Relaxed structures from a DFT study of the reaction Si2Cl6(g) → Si2Cl5* + Cl* (dissociative adsorption) at two neighbouring rebonded atoms at a step's foot (bare Si and bare Si) on otherwise H-covered Si(001)-2×1 with rebonded SB steps

They can include metastable forms and reference structures, such as a clean host or a free molecule. Learned potentials proposed many of the starting structures, and made any amorphous part.

A slab (Cl6H90Si206), relaxed in r2SCAN+rVV10 with the first 128 atoms held:
302
Lattice="15.3748 0 0 0 30.7495 0 0 0 27.5" pbc="T T F"
H 1.922 0.789 6
H 5.766 0.789 6
H 9.609 0.789 6
H 13.453 0.789 6
H 1.922 3.055 6
H 5.766 3.055 6
H 9.609 3.055 6
H 13.453 3.055 6
H 1.922 4.633 6
H 5.766 4.633 6
H 9.609 4.633 6
H 13.453 4.633 6
H 1.922 6.899 6
H 5.766 6.899 6
H 9.609 6.899 6
H 13.453 6.899 6
H 1.922 8.476 6
H 5.766 8.476 6
H 9.609 8.476 6
H 13.453 8.476 6
H 1.922 10.742 6
H 5.766 10.742 6
H 9.609 10.742 6
H 13.453 10.742 6
H 1.922 12.32 6
H 5.766 12.32 6
H 9.609 12.32 6
H 13.453 12.32 6
H 1.922 14.586 6
H 5.766 14.586 6
H 9.609 14.586 6
H 13.453 14.586 6
H 1.922 16.164 6
H 5.766 16.164 6
H 9.609 16.164 6
H 13.453 16.164 6
H 1.922 18.43 6
H 5.766 18.43 6
H 9.609 18.43 6
H 13.453 18.43 6
H 1.922 20.007 6
H 5.766 20.007 6
H 9.609 20.007 6
H 13.453 20.007 6
H 1.922 22.273 6
H 5.766 22.273 6
H 9.609 22.273 6
H 13.453 22.273 6
H 1.922 23.851 6
H 5.766 23.851 6
H 9.609 23.851 6
H 13.453 23.851 6
H 1.922 26.117 6
H 5.766 26.117 6
H 9.609 26.117 6
H 13.453 26.117 6
H 1.922 27.695 6
H 5.766 27.695 6
H 9.609 27.695 6
H 13.453 27.695 6
H 1.922 29.961 6
H 5.766 29.961 6
H 9.609 29.961 6
H 13.453 29.961 6
Si 1.922 1.922 6.968
Si 5.766 1.922 6.968
Si 9.609 1.922 6.968
Si 13.453 1.922 6.968
Si 1.922 5.766 6.968
Si 5.766 5.766 6.968
Si 9.609 5.766 6.968
Si 13.453 5.766 6.968
Si 1.922 9.609 6.968
Si 5.766 9.609 6.968
Si 9.609 9.609 6.968
Si 13.453 9.609 6.968
Si 1.922 13.453 6.968
Si 5.766 13.453 6.968
Si 9.609 13.453 6.968
Si 13.453 13.453 6.968
Si 1.922 17.297 6.968
Si 5.766 17.297 6.968
Si 9.609 17.297 6.968
Si 13.453 17.297 6.968
Si 1.922 21.14 6.968
Si 5.766 21.14 6.968
Si 9.609 21.14 6.968
Si 13.453 21.14 6.968
Si 1.922 24.984 6.968
Si 5.766 24.984 6.968
Si 9.609 24.984 6.968
Si 13.453 24.984 6.968
Si 1.922 28.828 6.968
Si 5.766 28.828 6.968
Si 9.609 28.828 6.968
Si 13.453 28.828 6.968
Si 0 1.922 8.327
Si 3.844 1.922 8.327
Si 7.687 1.922 8.327
Si 11.531 1.922 8.327
Si 0 5.766 8.327
Si 3.844 5.766 8.327
Si 7.687 5.766 8.327
Si 11.531 5.766 8.327
Si 0 9.609 8.327
Si 3.844 9.609 8.327
Si 7.687 9.609 8.327
Si 11.531 9.609 8.327
Si 0 13.453 8.327
Si 3.844 13.453 8.327
Si 7.687 13.453 8.327
Si 11.531 13.453 8.327
Si 0 17.297 8.327
Si 3.844 17.297 8.327
Si 7.687 17.297 8.327
Si 11.531 17.297 8.327
Si 0 21.14 8.327
Si 3.844 21.14 8.327
Si 7.687 21.14 8.327
Si 11.531 21.14 8.327
Si 0 24.984 8.327
Si 3.844 24.984 8.327
Si 7.687 24.984 8.327
Si 11.531 24.984 8.327
Si 0 28.828 8.327
Si 3.844 28.828 8.327
Si 7.687 28.828 8.327
Si 11.531 28.828 8.327
Si 0.002 3.843 9.629
Si 3.845 3.844 9.63
Si 7.686 3.844 9.631
Si 11.53 3.844 9.63
Si 3.874 11.526 9.616
Si 7.658 11.521 9.626
Si 11.539 11.526 9.613
Si 15.364 11.522 9.617
Si 3.863 26.91 9.615
Si 7.668 26.91 9.615
Si 11.551 26.911 9.616
Si 15.355 26.911 9.616
Si 3.869 15.384 9.665
Si 7.656 15.384 9.667
Si 11.56 15.385 9.663
Si 15.358 15.385 9.665
Si 3.877 19.219 9.71
Si 7.653 19.22 9.711
Si 11.564 19.22 9.711
Si 15.343 19.219 9.712
Si 3.869 23.057 9.669
Si 7.662 23.057 9.668
Si 11.556 23.057 9.669
Si 15.35 23.057 9.669
Si 0.008 7.714 9.789
Si 3.857 7.72 9.806
Si 7.672 7.716 9.801
Si 11.521 7.717 9.795
Si -0.001 30.718 9.793
Si 3.843 30.717 9.79
Si 7.685 30.717 9.792
Si 11.536 30.717 9.791
Si 1.924 3.843 10.943
Si 5.764 3.847 10.948
Si 9.609 3.842 10.945
Si 13.454 3.838 10.941
Si 1.93 11.501 10.868
Si 9.612 11.507 10.893
Si 9.612 15.411 10.937
Si 1.922 26.94 10.869
Si 9.609 26.939 10.868
Si 5.765 11.571 10.982
Si 13.438 11.601 10.955
Si 1.926 15.387 10.953
Si 1.923 19.221 11.007
Si 9.608 19.227 11.005
Si 1.922 23.057 10.953
Si 9.609 23.06 10.952
Si 5.765 26.856 10.957
Si 13.453 26.858 10.957
Si 5.759 15.435 11.072
Si 13.46 15.455 11.059
Si 5.765 23.011 11.072
Si 13.453 23.012 11.072
Si 9.596 7.74 11.241
Si 13.453 7.748 11.222
Si 1.925 7.755 11.236
Si 5.765 19.222 11.175
Si 13.453 19.226 11.174
Si 1.922 30.678 11.232
Si 5.761 30.652 11.236
Si 9.613 30.671 11.225
Si 13.454 30.657 11.243
Si 5.77 7.792 11.283
Si 9.593 13.434 12.145
Si 1.936 13.4 12.158
Si 1.922 25.044 12.161
Si 9.609 25.045 12.161
Si 5.764 13.481 12.334
Si 13.479 13.504 12.325
Si 1.925 17.273 12.306
Si 9.605 17.284 12.307
Si 1.923 21.17 12.305
Si 9.608 21.175 12.304
Si 5.766 24.967 12.338
Si 13.453 24.968 12.339
Si 1.922 2.007 12.426
Si 5.759 1.99 12.411
Si 9.615 1.995 12.414
Si 13.455 1.999 12.424
Si 1.926 5.674 12.431
Si 5.771 5.679 12.446
Si 13.454 5.67 12.43
Si 9.6 5.662 12.451
Si 13.484 9.837 12.542
Si 1.926 9.851 12.518
Si 1.922 28.588 12.525
Si 9.61 28.587 12.523
Si 9.492 9.813 12.566
Si 5.796 9.902 12.618
Si 5.766 17.278 12.556
Si 13.455 17.284 12.56
Si 5.766 21.168 12.556
Si 13.453 21.17 12.557
Si 5.764 28.557 12.557
Si 13.454 28.557 12.559
Si 11.471 10.776 13.336
Si 11.479 13.24 13.526
Si 0 2.634 13.64
Si 3.847 2.629 13.639
Si 7.685 2.592 13.619
Si 11.532 2.626 13.636
Si 0.003 5.045 13.643
Si 3.845 5.04 13.65
Si 11.534 5.036 13.647
Si 3.785 13.132 13.574
Si 0.075 13.153 13.563
Si 7.75 13.159 13.551
Si 0.063 25.304 13.567
Si 3.781 25.304 13.567
Si 7.75 25.307 13.567
Si 11.469 25.306 13.567
Si 7.682 4.99 13.652
Si 0.032 10.661 13.729
Si 0.024 27.803 13.737
Si 3.82 27.802 13.736
Si 7.711 27.805 13.735
Si 11.507 27.804 13.736
Si 3.811 10.638 13.753
Si 0.119 17.187 13.806
Si 3.73 17.182 13.807
Si 7.801 17.19 13.81
Si 11.414 17.2 13.804
Si 0.117 21.26 13.805
Si 3.729 21.258 13.805
Si 7.802 21.264 13.804
Si 11.415 21.265 13.804
Si 7.695 10.689 13.916
Si 0.72 15.079 14.908
Si 3.141 15.066 14.906
Si 8.377 15.075 14.9
Si 10.794 15.109 14.923
Si 0.712 23.372 14.902
Si 3.133 23.371 14.902
Si 8.398 23.376 14.902
Si 10.819 23.376 14.903
H -0.001 2.107 15.037
H 3.846 2.096 15.034
H 7.687 2.06 15.014
H 11.531 2.099 15.032
H 11.556 5.548 15.048
H 15.373 5.573 15.04
Si 0.717 19.224 14.983
Si 3.131 19.221 14.982
Si 8.399 19.23 14.981
Si 10.813 19.233 14.984
H 7.691 5.417 15.075
H 3.826 5.554 15.05
H 0.007 10.156 15.132
H 0.04 28.294 15.146
H 3.805 28.294 15.145
H 7.727 28.297 15.144
H 11.491 28.296 15.145
H 3.725 10.15 15.156
Cl 6.056 7.835 15.513
Cl 9.429 7.802 15.478
Cl 9.726 11.663 16.22
Cl 6.058 11.901 16.324
H 0.222 15.068 16.316
H 3.624 15.067 16.318
H 7.892 15.058 16.311
H 11.317 15.067 16.32
H 0.227 23.371 16.315
H 3.618 23.371 16.315
H 7.913 23.374 16.315
H 11.305 23.374 16.315
H 0.221 19.221 16.392
H 3.624 19.221 16.392
H 7.906 19.228 16.391
H 11.311 19.228 16.392
Si 7.754 8.426 16.527
Si 7.825 10.758 16.511
Cl 7.764 7.382 18.279
Cl 7.907 10.975 18.639

A slab (Cl6H90Si206), relaxed in r2SCAN+rVV10 with the first 128 atoms held:
302
Lattice="15.3748 0 0 0 30.7495 0 0 0 27.5" pbc="T T F"
H 1.922 0.789 6
H 5.766 0.789 6
H 9.609 0.789 6
H 13.453 0.789 6
H 1.922 3.055 6
H 5.766 3.055 6
H 9.609 3.055 6
H 13.453 3.055 6
H 1.922 4.633 6
H 5.766 4.633 6
H 9.609 4.633 6
H 13.453 4.633 6
H 1.922 6.899 6
H 5.766 6.899 6
H 9.609 6.899 6
H 13.453 6.899 6
H 1.922 8.476 6
H 5.766 8.476 6
H 9.609 8.476 6
H 13.453 8.476 6
H 1.922 10.742 6
H 5.766 10.742 6
H 9.609 10.742 6
H 13.453 10.742 6
H 1.922 12.32 6
H 5.766 12.32 6
H 9.609 12.32 6
H 13.453 12.32 6
H 1.922 14.586 6
H 5.766 14.586 6
H 9.609 14.586 6
H 13.453 14.586 6
H 1.922 16.164 6
H 5.766 16.164 6
H 9.609 16.164 6
H 13.453 16.164 6
H 1.922 18.43 6
H 5.766 18.43 6
H 9.609 18.43 6
H 13.453 18.43 6
H 1.922 20.007 6
H 5.766 20.007 6
H 9.609 20.007 6
H 13.453 20.007 6
H 1.922 22.273 6
H 5.766 22.273 6
H 9.609 22.273 6
H 13.453 22.273 6
H 1.922 23.851 6
H 5.766 23.851 6
H 9.609 23.851 6
H 13.453 23.851 6
H 1.922 26.117 6
H 5.766 26.117 6
H 9.609 26.117 6
H 13.453 26.117 6
H 1.922 27.695 6
H 5.766 27.695 6
H 9.609 27.695 6
H 13.453 27.695 6
H 1.922 29.961 6
H 5.766 29.961 6
H 9.609 29.961 6
H 13.453 29.961 6
Si 1.922 1.922 6.968
Si 5.766 1.922 6.968
Si 9.609 1.922 6.968
Si 13.453 1.922 6.968
Si 1.922 5.766 6.968
Si 5.766 5.766 6.968
Si 9.609 5.766 6.968
Si 13.453 5.766 6.968
Si 1.922 9.609 6.968
Si 5.766 9.609 6.968
Si 9.609 9.609 6.968
Si 13.453 9.609 6.968
Si 1.922 13.453 6.968
Si 5.766 13.453 6.968
Si 9.609 13.453 6.968
Si 13.453 13.453 6.968
Si 1.922 17.297 6.968
Si 5.766 17.297 6.968
Si 9.609 17.297 6.968
Si 13.453 17.297 6.968
Si 1.922 21.14 6.968
Si 5.766 21.14 6.968
Si 9.609 21.14 6.968
Si 13.453 21.14 6.968
Si 1.922 24.984 6.968
Si 5.766 24.984 6.968
Si 9.609 24.984 6.968
Si 13.453 24.984 6.968
Si 1.922 28.828 6.968
Si 5.766 28.828 6.968
Si 9.609 28.828 6.968
Si 13.453 28.828 6.968
Si 0 1.922 8.327
Si 3.844 1.922 8.327
Si 7.687 1.922 8.327
Si 11.531 1.922 8.327
Si 0 5.766 8.327
Si 3.844 5.766 8.327
Si 7.687 5.766 8.327
Si 11.531 5.766 8.327
Si 0 9.609 8.327
Si 3.844 9.609 8.327
Si 7.687 9.609 8.327
Si 11.531 9.609 8.327
Si 0 13.453 8.327
Si 3.844 13.453 8.327
Si 7.687 13.453 8.327
Si 11.531 13.453 8.327
Si 0 17.297 8.327
Si 3.844 17.297 8.327
Si 7.687 17.297 8.327
Si 11.531 17.297 8.327
Si 0 21.14 8.327
Si 3.844 21.14 8.327
Si 7.687 21.14 8.327
Si 11.531 21.14 8.327
Si 0 24.984 8.327
Si 3.844 24.984 8.327
Si 7.687 24.984 8.327
Si 11.531 24.984 8.327
Si 0 28.828 8.327
Si 3.844 28.828 8.327
Si 7.687 28.828 8.327
Si 11.531 28.828 8.327
Si 0.001 3.843 9.628
Si 3.84 3.843 9.627
Si 7.689 3.843 9.631
Si 11.53 3.844 9.631
Si 3.858 11.528 9.612
Si 7.675 11.524 9.617
Si 11.553 11.523 9.627
Si 15.351 11.525 9.619
Si 3.863 26.91 9.615
Si 7.668 26.91 9.615
Si 11.551 26.91 9.615
Si 15.355 26.91 9.615
Si 3.866 15.383 9.667
Si 7.657 15.384 9.662
Si 11.561 15.383 9.667
Si 15.354 15.383 9.665
Si 3.876 19.219 9.711
Si 7.654 19.22 9.71
Si 11.565 19.22 9.71
Si 15.343 19.22 9.71
Si 3.868 23.057 9.669
Si 7.662 23.057 9.668
Si 11.556 23.057 9.668
Si 15.35 23.057 9.668
Si 3.842 7.716 9.792
Si 7.693 7.718 9.799
Si 11.535 7.719 9.804
Si 15.367 7.721 9.803
Si 0 30.717 9.791
Si 3.843 30.717 9.792
Si 7.684 30.717 9.791
Si 11.535 30.717 9.791
Si 1.921 3.843 10.944
Si 5.762 3.835 10.936
Si 9.609 3.841 10.949
Si 13.455 3.841 10.94
Si 1.921 11.502 10.868
Si 9.608 11.498 10.891
Si 5.767 11.596 10.948
Si 9.604 15.404 10.935
Si 1.922 26.939 10.869
Si 9.609 26.939 10.868
Si 13.454 11.577 10.978
Si 1.923 15.384 10.953
Si 1.922 19.219 11.007
Si 9.608 19.227 11.002
Si 1.922 23.056 10.953
Si 9.609 23.059 10.951
Si 5.765 26.856 10.957
Si 13.453 26.856 10.957
Si 5.763 15.442 11.069
Si 13.462 15.435 11.069
Si 5.765 23.01 11.072
Si 13.454 23.011 11.072
Si 1.923 7.756 11.235
Si 5.767 7.76 11.235
Si 5.766 19.222 11.175
Si 13.455 19.223 11.172
Si 1.921 30.677 11.233
Si 5.761 30.651 11.238
Si 9.609 30.67 11.225
Si 13.457 30.653 11.238
Si 9.613 7.738 11.256
Si 13.446 7.785 11.271
Si 9.612 13.425 12.14
Si 1.918 13.399 12.161
Si 1.922 25.043 12.161
Si 9.609 25.044 12.161
Si 5.756 13.486 12.334
Si 13.472 13.482 12.336
Si 1.921 17.271 12.306
Si 9.609 17.282 12.3
Si 1.922 21.169 12.304
Si 9.61 21.174 12.303
Si 5.765 24.967 12.338
Si 13.453 24.967 12.338
Si 1.921 2.007 12.427
Si 5.758 1.991 12.415
Si 9.609 1.993 12.416
Si 13.46 1.993 12.414
Si 1.919 5.675 12.431
Si 5.761 5.669 12.421
Si 13.451 5.675 12.428
Si 9.61 5.657 12.462
Si 1.918 9.849 12.516
Si 5.735 9.873 12.532
Si 1.922 28.587 12.525
Si 9.609 28.586 12.523
Si 9.648 9.833 12.565
Si 13.456 9.896 12.611
Si 5.766 17.279 12.56
Si 13.457 17.279 12.553
Si 5.766 21.168 12.557
Si 13.454 21.168 12.555
Si 5.764 28.555 12.558
Si 13.454 28.556 12.558
Si 11.47 13.199 13.534
Si 3.845 2.632 13.638
Si 7.681 2.606 13.626
Si 11.536 2.602 13.627
Si 15.372 2.633 13.639
Si 3.843 5.043 13.641
Si 7.667 5.008 13.642
Si 11.549 5.004 13.648
Si 15.371 5.045 13.644
Si 7.699 10.713 13.599
Si 0.072 13.131 13.581
Si 3.778 13.144 13.568
Si 7.755 13.204 13.551
Si 0.063 25.303 13.567
Si 3.781 25.303 13.567
Si 7.75 25.305 13.567
Si 11.469 25.306 13.567
Si 3.811 10.648 13.734
Si 0.024 27.802 13.736
Si 3.82 27.801 13.736
Si 7.711 27.803 13.735
Si 11.508 27.804 13.735
Si 0.047 10.642 13.767
Si 11.51 10.724 13.791
Si 0.116 17.18 13.807
Si 3.727 17.184 13.805
Si 7.807 17.194 13.805
Si 11.417 17.199 13.796
Si 0.116 21.257 13.804
Si 3.728 21.258 13.804
Si 7.804 21.263 13.803
Si 11.417 21.265 13.802
Si 0.708 15.066 14.91
Si 3.129 15.074 14.907
Si 8.427 15.1 14.924
Si 10.846 15.098 14.904
Si 0.711 23.37 14.901
Si 3.132 23.371 14.901
Si 8.4 23.375 14.902
Si 10.82 23.376 14.901
H 3.847 2.104 15.035
H 7.679 2.078 15.023
H 11.537 2.072 15.022
H 15.371 2.103 15.035
H 3.851 5.571 15.038
H 15.371 5.57 15.042
Si 0.714 19.219 14.981
Si 3.128 19.221 14.982
Si 8.407 19.23 14.982
Si 10.821 19.231 14.976
H 7.614 5.484 15.052
H 11.599 5.475 15.059
H 3.82 10.143 15.138
H 0.039 28.294 15.145
H 3.805 28.294 15.145
H 7.727 28.295 15.144
H 11.491 28.297 15.144
H 0.127 10.124 15.159
Cl 9.639 7.479 15.473
Cl 7.511 10.05 15.721
Si 11.501 10.748 16.154
Cl 13.289 12.028 16.169
H 0.223 15.067 16.322
H 3.625 15.069 16.316
H 7.918 15.075 16.327
H 11.365 15.106 16.3
H 0.227 23.37 16.314
H 3.617 23.37 16.314
H 7.914 23.373 16.314
H 11.306 23.374 16.313
H 0.221 19.221 16.391
H 3.623 19.221 16.391
H 7.912 19.226 16.391
H 11.317 19.224 16.385
Si 9.586 9.264 16.503
Cl 10.307 12.229 17.079
Cl 12.412 9.251 17.329
Cl 8.893 8.844 18.389

A slab (Cl6H90Si206), relaxed in r2SCAN+rVV10 with the first 128 atoms held:
302
Lattice="15.3748 0 0 0 30.7495 0 0 0 27.5" pbc="T T F"
H 1.922 0.789 6
H 5.766 0.789 6
H 9.609 0.789 6
H 13.453 0.789 6
H 1.922 3.055 6
H 5.766 3.055 6
H 9.609 3.055 6
H 13.453 3.055 6
H 1.922 4.633 6
H 5.766 4.633 6
H 9.609 4.633 6
H 13.453 4.633 6
H 1.922 6.899 6
H 5.766 6.899 6
H 9.609 6.899 6
H 13.453 6.899 6
H 1.922 8.476 6
H 5.766 8.476 6
H 9.609 8.476 6
H 13.453 8.476 6
H 1.922 10.742 6
H 5.766 10.742 6
H 9.609 10.742 6
H 13.453 10.742 6
H 1.922 12.32 6
H 5.766 12.32 6
H 9.609 12.32 6
H 13.453 12.32 6
H 1.922 14.586 6
H 5.766 14.586 6
H 9.609 14.586 6
H 13.453 14.586 6
H 1.922 16.164 6
H 5.766 16.164 6
H 9.609 16.164 6
H 13.453 16.164 6
H 1.922 18.43 6
H 5.766 18.43 6
H 9.609 18.43 6
H 13.453 18.43 6
H 1.922 20.007 6
H 5.766 20.007 6
H 9.609 20.007 6
H 13.453 20.007 6
H 1.922 22.273 6
H 5.766 22.273 6
H 9.609 22.273 6
H 13.453 22.273 6
H 1.922 23.851 6
H 5.766 23.851 6
H 9.609 23.851 6
H 13.453 23.851 6
H 1.922 26.117 6
H 5.766 26.117 6
H 9.609 26.117 6
H 13.453 26.117 6
H 1.922 27.695 6
H 5.766 27.695 6
H 9.609 27.695 6
H 13.453 27.695 6
H 1.922 29.961 6
H 5.766 29.961 6
H 9.609 29.961 6
H 13.453 29.961 6
Si 1.922 1.922 6.968
Si 5.766 1.922 6.968
Si 9.609 1.922 6.968
Si 13.453 1.922 6.968
Si 1.922 5.766 6.968
Si 5.766 5.766 6.968
Si 9.609 5.766 6.968
Si 13.453 5.766 6.968
Si 1.922 9.609 6.968
Si 5.766 9.609 6.968
Si 9.609 9.609 6.968
Si 13.453 9.609 6.968
Si 1.922 13.453 6.968
Si 5.766 13.453 6.968
Si 9.609 13.453 6.968
Si 13.453 13.453 6.968
Si 1.922 17.297 6.968
Si 5.766 17.297 6.968
Si 9.609 17.297 6.968
Si 13.453 17.297 6.968
Si 1.922 21.14 6.968
Si 5.766 21.14 6.968
Si 9.609 21.14 6.968
Si 13.453 21.14 6.968
Si 1.922 24.984 6.968
Si 5.766 24.984 6.968
Si 9.609 24.984 6.968
Si 13.453 24.984 6.968
Si 1.922 28.828 6.968
Si 5.766 28.828 6.968
Si 9.609 28.828 6.968
Si 13.453 28.828 6.968
Si 0 1.922 8.327
Si 3.844 1.922 8.327
Si 7.687 1.922 8.327
Si 11.531 1.922 8.327
Si 0 5.766 8.327
Si 3.844 5.766 8.327
Si 7.687 5.766 8.327
Si 11.531 5.766 8.327
Si 0 9.609 8.327
Si 3.844 9.609 8.327
Si 7.687 9.609 8.327
Si 11.531 9.609 8.327
Si 0 13.453 8.327
Si 3.844 13.453 8.327
Si 7.687 13.453 8.327
Si 11.531 13.453 8.327
Si 0 17.297 8.327
Si 3.844 17.297 8.327
Si 7.687 17.297 8.327
Si 11.531 17.297 8.327
Si 0 21.14 8.327
Si 3.844 21.14 8.327
Si 7.687 21.14 8.327
Si 11.531 21.14 8.327
Si 0 24.984 8.327
Si 3.844 24.984 8.327
Si 7.687 24.984 8.327
Si 11.531 24.984 8.327
Si 0 28.828 8.327
Si 3.844 28.828 8.327
Si 7.687 28.828 8.327
Si 11.531 28.828 8.327
Si 0 3.844 9.63
Si 3.843 3.844 9.63
Si 7.687 3.843 9.63
Si 11.531 3.843 9.63
Si 3.861 11.527 9.613
Si 7.67 11.524 9.621
Si 11.55 11.524 9.62
Si 15.356 11.527 9.614
Si 3.863 26.911 9.616
Si 7.668 26.911 9.616
Si 11.551 26.911 9.616
Si 15.355 26.911 9.616
Si 3.867 15.381 9.667
Si 7.661 15.381 9.668
Si 11.559 15.382 9.667
Si 15.351 15.381 9.668
Si 3.876 19.218 9.711
Si 7.655 19.218 9.711
Si 11.564 19.218 9.711
Si 15.342 19.218 9.711
Si 3.869 23.056 9.669
Si 7.663 23.057 9.669
Si 11.556 23.057 9.669
Si 15.35 23.056 9.669
Si -0.001 7.717 9.793
Si 3.844 7.717 9.793
Si 7.685 7.718 9.793
Si 11.534 7.717 9.793
Si 3.846 30.719 9.794
Si 7.685 30.719 9.795
Si 11.533 30.719 9.795
Si 15.373 30.719 9.795
Si 1.922 3.843 10.944
Si 5.765 3.843 10.945
Si 9.609 3.842 10.944
Si 13.453 3.843 10.944
Si 1.922 11.497 10.867
Si 9.611 11.493 10.885
Si 9.611 15.389 10.948
Si 1.922 26.94 10.869
Si 9.609 26.94 10.869
Si 5.764 11.58 10.957
Si 13.452 11.581 10.959
Si 1.922 15.381 10.953
Si 1.922 19.218 11.007
Si 9.61 19.22 11.006
Si 1.922 23.056 10.953
Si 9.609 23.057 10.953
Si 5.766 26.857 10.958
Si 13.453 26.857 10.958
Si 5.763 15.431 11.071
Si 13.455 15.43 11.073
Si 5.766 23.009 11.073
Si 13.453 23.009 11.073
Si 1.921 7.757 11.233
Si 5.763 7.774 11.241
Si 9.61 7.751 11.231
Si 13.454 7.775 11.242
Si 5.765 19.219 11.174
Si 13.453 19.218 11.175
Si 1.922 30.679 11.234
Si 5.765 30.659 11.245
Si 9.609 30.679 11.234
Si 13.453 30.659 11.245
Si 1.921 13.393 12.161
Si 9.612 13.404 12.156
Si 1.922 25.043 12.161
Si 9.609 25.044 12.161
Si 5.757 13.473 12.334
Si 13.459 13.472 12.338
Si 1.922 17.268 12.305
Si 9.61 17.272 12.305
Si 1.922 21.167 12.304
Si 9.609 21.169 12.304
Si 5.766 24.967 12.338
Si 13.453 24.966 12.338
Si 1.922 2.009 12.429
Si 5.765 2.003 12.427
Si 9.609 2.009 12.429
Si 13.453 2.003 12.426
Si 1.922 5.677 12.428
Si 5.765 5.683 12.426
Si 9.609 5.674 12.428
Si 13.453 5.683 12.426
Si 1.922 9.848 12.522
Si 9.611 9.824 12.541
Si 1.922 28.588 12.525
Si 9.609 28.588 12.525
Si 5.757 9.869 12.552
Si 13.458 9.871 12.555
Si 5.765 17.273 12.556
Si 13.453 17.273 12.557
Si 5.766 21.165 12.556
Si 13.453 21.165 12.556
Si 5.765 28.557 12.559
Si 13.453 28.557 12.559
Si 7.749 13.156 13.548
Si -0.002 2.638 13.642
Si 3.845 2.638 13.642
Si 7.686 2.638 13.642
Si 11.533 2.638 13.642
Si -0.001 5.049 13.642
Si 3.845 5.049 13.642
Si 7.685 5.05 13.642
Si 11.533 5.049 13.642
Si 0.064 13.131 13.569
Si 3.778 13.129 13.568
Si 11.47 13.152 13.561
Si 0.062 25.303 13.567
Si 3.781 25.303 13.567
Si 7.75 25.304 13.567
Si 11.469 25.304 13.567
Si 0.026 10.632 13.734
Si 3.817 10.63 13.737
Si 7.702 10.659 13.674
Si 11.514 10.651 13.697
Si 0.024 27.802 13.736
Si 3.82 27.802 13.736
Si 7.711 27.802 13.736
Si 11.507 27.802 13.736
Si 0.116 17.18 13.805
Si 3.729 17.18 13.805
Si 7.803 17.184 13.804
Si 11.416 17.183 13.806
Si 0.116 21.256 13.804
Si 3.728 21.256 13.804
Si 7.803 21.258 13.804
Si 11.416 21.258 13.804
Si 0.712 15.066 14.902
Si 3.133 15.065 14.901
Si 8.395 15.071 14.902
Si 10.816 15.072 14.906
Si 0.712 23.369 14.901
Si 3.132 23.369 14.901
Si 8.399 23.371 14.901
Si 10.82 23.371 14.901
H -0.001 2.112 15.039
H 3.844 2.112 15.04
H 7.686 2.113 15.04
H 11.532 2.111 15.04
H -0.001 5.575 15.039
H 3.845 5.576 15.04
H 7.686 5.577 15.04
H 11.531 5.575 15.04
Si 0.715 19.218 14.981
Si 3.129 19.218 14.981
Si 8.402 19.221 14.981
Si 10.816 19.221 14.982
H 0.041 10.14 15.144
H 3.8 10.138 15.146
H 0.04 28.293 15.146
H 3.804 28.293 15.146
H 7.727 28.294 15.146
H 11.492 28.293 15.146
H 0.229 15.066 16.316
H 3.62 15.063 16.315
H 7.905 15.067 16.314
H 11.303 15.067 16.319
H 0.227 23.369 16.314
H 3.616 23.369 16.314
H 7.915 23.37 16.314
H 11.304 23.37 16.314
H 0.222 19.219 16.391
H 3.623 19.218 16.391
H 7.908 19.221 16.391
H 11.31 19.221 16.392
Cl 5.872 12.399 16.701
Cl 9.168 11.843 16.974
Cl 7.004 9.318 17.267
Si 7.315 11.294 17.629
Si 7.185 11.707 19.914
Cl 7.435 13.699 20.231
Cl 5.36 11.123 20.595
Cl 8.643 10.667 20.877
